Relaxed surfaces of SrNiSi (P213)

Miller indices refer to the conventional cell with roughly a = 6.3 Å. A slab's termination, or an adsorbate's site, needn't be the most stable one. Unless it was free, the lattice is the bulk crystal's, which may come from another functional.

A (110) slab (8 Ni, 8 Si and 8 Sr atoms), relaxed in r2SCAN:
24
Lattice="6.2867 0 0 0 8.8908 0 0 0 24.0304" pbc="T T F"
Sr 0.904 0.279 7.828
Sr 2.27 5.32 8.614
Si 4.068 8.04 8.731
Ni 0.503 3.065 9.16
Ni 5.736 6.79 9.4
Si 5.275 4.624 9.534
Si 2.328 2.215 10.007
Ni 2.524 8.862 10.068
Sr 5.357 1.231 10.898
Ni 3.78 3.675 10.901
Si 0.939 7.506 10.905
Sr 4.043 6.679 11.896
Sr 0.9 4.435 12.135
Sr 2.214 0.991 13.133
Si 4.082 3.607 13.125
Ni 0.637 7.438 13.129
Si 5.471 0.007 14.024
Ni 5.667 2.252 13.962
Si 2.131 6.49 14.497
Ni 2.593 4.323 14.631
Ni 3.646 8.049 14.87
Si 0.925 3.074 15.299
Sr 5.413 5.793 15.416
Sr 4.048 1.944 16.202

A (110) slab with H added as an adsorbate (1 H, 8 Ni, 8 Si and 8 Sr atoms), relaxed in r2SCAN with the first 12 atoms held:
25
Lattice="6.2867 0 0 0 8.8908 0 0 0 24.0304" pbc="T T F"
Sr 0.904 0.279 6.578
Sr 2.27 5.32 7.364
Si 4.068 8.04 7.481
Ni 0.503 3.065 7.91
Ni 5.736 6.79 8.15
Si 5.275 4.624 8.284
Si 2.328 2.215 8.757
Ni 2.524 8.862 8.818
Sr 5.357 1.231 9.648
Ni 3.78 3.675 9.651
Si 0.939 7.506 9.655
Sr 4.043 6.679 10.646
Sr 0.897 4.433 10.885
Sr 2.211 0.937 11.901
Si 4.072 3.595 11.88
Ni 0.6 7.436 11.868
Ni 5.65 2.23 12.71
Si 5.396 8.881 12.72
Si 2.172 6.556 13.209
Ni 2.591 4.367 13.36
Ni 3.71 8.022 13.868
Si 0.923 3.095 14.01
Sr 5.432 5.829 14.22
Sr 4.053 1.909 14.999
H 3.97 8.275 15.373

A (110) slab with H added as an adsorbate (1 H, 8 Ni, 8 Si and 8 Sr atoms), relaxed in r2SCAN with the first 12 atoms held:
25
Lattice="6.2867 0 0 0 8.8908 0 0 0 24.0304" pbc="T T F"
Sr 0.904 0.279 6.578
Sr 2.27 5.32 7.364
Si 4.068 8.04 7.481
Ni 0.503 3.065 7.91
Ni 5.736 6.79 8.15
Si 5.275 4.624 8.284
Si 2.328 2.215 8.757
Ni 2.524 8.862 8.818
Sr 5.357 1.231 9.648
Ni 3.78 3.675 9.651
Si 0.939 7.506 9.655
Sr 4.043 6.679 10.646
Sr 0.898 4.435 10.885
Sr 2.208 0.984 11.886
Si 4.084 3.602 11.883
Ni 0.618 7.447 11.865
Ni 5.678 2.266 12.731
Si 5.449 0.007 12.779
Si 2.13 6.535 13.233
Ni 2.583 4.355 13.367
Ni 3.644 8.025 13.692
Si 0.936 3.095 14.069
Sr 5.397 5.79 14.158
H 2.62 7.493 14.747
Sr 4.032 1.929 14.966

A (110) slab with N added as an adsorbate (1 N, 8 Ni, 8 Si and 8 Sr atoms), relaxed in r2SCAN with the first 12 atoms held:
25
Lattice="6.2867 0 0 0 8.8908 0 0 0 24.0304" pbc="T T F"
Sr 0.904 0.279 6.578
Sr 2.27 5.32 7.364
Si 4.068 8.04 7.481
Ni 0.503 3.065 7.91
Ni 5.736 6.79 8.15
Si 5.275 4.624 8.284
Si 2.328 2.215 8.757
Ni 2.524 8.862 8.818
Sr 5.357 1.231 9.648
Ni 3.78 3.675 9.651
Si 0.939 7.506 9.655
Sr 4.043 6.679 10.646
Sr 0.88 4.431 10.883
Sr 2.2 1.041 11.916
Si 4.123 3.598 11.854
Ni 0.7 7.439 11.893
Ni 5.675 2.175 12.584
Si 5.497 8.848 12.818
Ni 2.568 4.243 13.324
Si 2.119 6.398 13.255
Ni 3.599 8.022 13.528
Si 0.793 3.154 14.095
Sr 5.357 5.743 14.383
Sr 4.18 2.043 15.074
N 6.014 3.544 15.306

A (110) slab with N added as an adsorbate (1 N, 8 Ni, 8 Si and 8 Sr atoms), relaxed in r2SCAN with the first 12 atoms held:
25
Lattice="6.2867 0 0 0 8.8908 0 0 0 24.0304" pbc="T T F"
Sr 0.904 0.279 6.578
Sr 2.27 5.32 7.364
Si 4.068 8.04 7.481
Ni 0.503 3.065 7.91
Ni 5.736 6.79 8.15
Si 5.275 4.624 8.284
Si 2.328 2.215 8.757
Ni 2.524 8.862 8.818
Sr 5.357 1.231 9.648
Ni 3.78 3.675 9.651
Si 0.939 7.506 9.655
Sr 4.043 6.679 10.646
Sr 0.888 4.424 10.908
Si 4.125 3.61 11.835
Sr 2.241 1.008 11.937
Ni 0.639 7.465 11.882
Si 5.509 0.085 12.763
Ni 5.617 2.328 12.936
Ni 2.625 4.341 13.347
Si 2.115 6.481 13.263
Ni 3.713 7.998 13.55
Si 1.126 3.045 14.233
Sr 5.385 5.592 14.247
N 5.843 3.204 14.808
Sr 4.005 1.744 15.253

A (110) slab with N added as an adsorbate (1 N, 8 Ni, 8 Si and 8 Sr atoms), relaxed in r2SCAN with the first 12 atoms held:
25
Lattice="6.2867 0 0 0 8.8908 0 0 0 24.0304" pbc="T T F"
Sr 0.904 0.279 6.578
Sr 2.27 5.32 7.364
Si 4.068 8.04 7.481
Ni 0.503 3.065 7.91
Ni 5.736 6.79 8.15
Si 5.275 4.624 8.284
Si 2.328 2.215 8.757
Ni 2.524 8.862 8.818
Sr 5.357 1.231 9.648
Ni 3.78 3.675 9.651
Si 0.939 7.506 9.655
Sr 4.043 6.679 10.646
Sr 0.924 4.458 10.899
Sr 2.164 1.069 11.841
Si 4.238 3.553 11.826
Ni 0.625 7.468 11.881
Si 5.373 8.866 12.742
Ni 5.748 2.232 12.757
Ni 2.779 4.221 13.283
Si 1.939 6.406 13.36
Ni 3.443 8.023 13.458
Si 0.886 3.257 14.14
N 1.251 4.995 14.169
Sr 5.194 5.861 14.215
Sr 4.011 1.821 14.907
